Relaxed crystal structures

TlBF4 (Pnma), relaxed in r2SCAN:
{"group": "Pnma", "cell": {"a": 9.138, "b": 5.559, "c": 7.264}, "sites": [["Tl", "4c", 0.1839, 0.25, 0.1653], ["B", "4c", 0.0654, 0.25, 0.6915], ["F", "4c", 0.1806, 0.25, 0.5641], ["F", "4c", 0.9304, 0.25, 0.6033], ["F", "8d", 0.0778, 0.0443, 0.8045]]}

TlPF6 (Pa-3), relaxed in r2SCAN:
{"group": "Pa-3", "cell": {"a": 7.806}, "sites": [["Tl", "4b", 0.5, 0.5, 0.5], ["P", "4a", 0, 0, 0], ["F", "24d", 0.133, 0.1433, 0.9309]]}

TlPF6 (R-3), relaxed in r2SCAN:
{"group": "R-3", "cell": {"a": 7.33, "c": 7.423}, "sites": [["Tl", "3b", 0, 0, 0.5], ["P", "3a", 0, 0, 0], ["F", "18f", 0.0564, 0.2013, 0.1265]]}

TlB2F7 (Pa-3), relaxed in r2SCAN:
{"group": "Pa-3", "cell": {"a": 8.387}, "sites": [["Tl", "4b", 0.5, 0.5, 0.5], ["B", "8c", 0.1072, 0.1072, 0.1072], ["F", "4a", 0, 0, 0], ["F", "24d", 0.1966, 0.1943, 0.0027]]}

TlB2F7 (P31), relaxed in r2SCAN:
{"group": "P3_1", "cell": {"a": 7.183, "c": 9.564}, "sites": [["Tl", "3a", 0.42, 0.018, 0.5], ["B", "3a", 0.2869, -0.0802, 0.1376], ["B", "3a", 0.3255, 0.0504, 0.8585], ["F", "3a", 0.405, -0.0058, -0.0045], ["F", "3a", 0.3165, 0.102, 0.203], ["F", "3a", 0.3926, 0.8311, 0.2056], ["F", "3a", 0.0786, 0.7747, 0.1066], ["F", "3a", 0.2354, 0.8646, 0.7816], ["F", "3a", 0.5117, 0.2089, 0.7988], ["F", "3a", 0.1874, 0.1173, 0.8978]]}

TlBe2F5 (P4132), relaxed in r2SCAN:
{"group": "P4_132", "cell": {"a": 7.712}, "sites": [["Tl", "4b", 0.875, 0.875, 0.875], ["Be", "8c", 0.1395, 0.1395, 0.1395], ["F", "8c", 0.2508, 0.2508, 0.2508], ["F", "12d", 0.125, 0.9454, 0.1954]]}
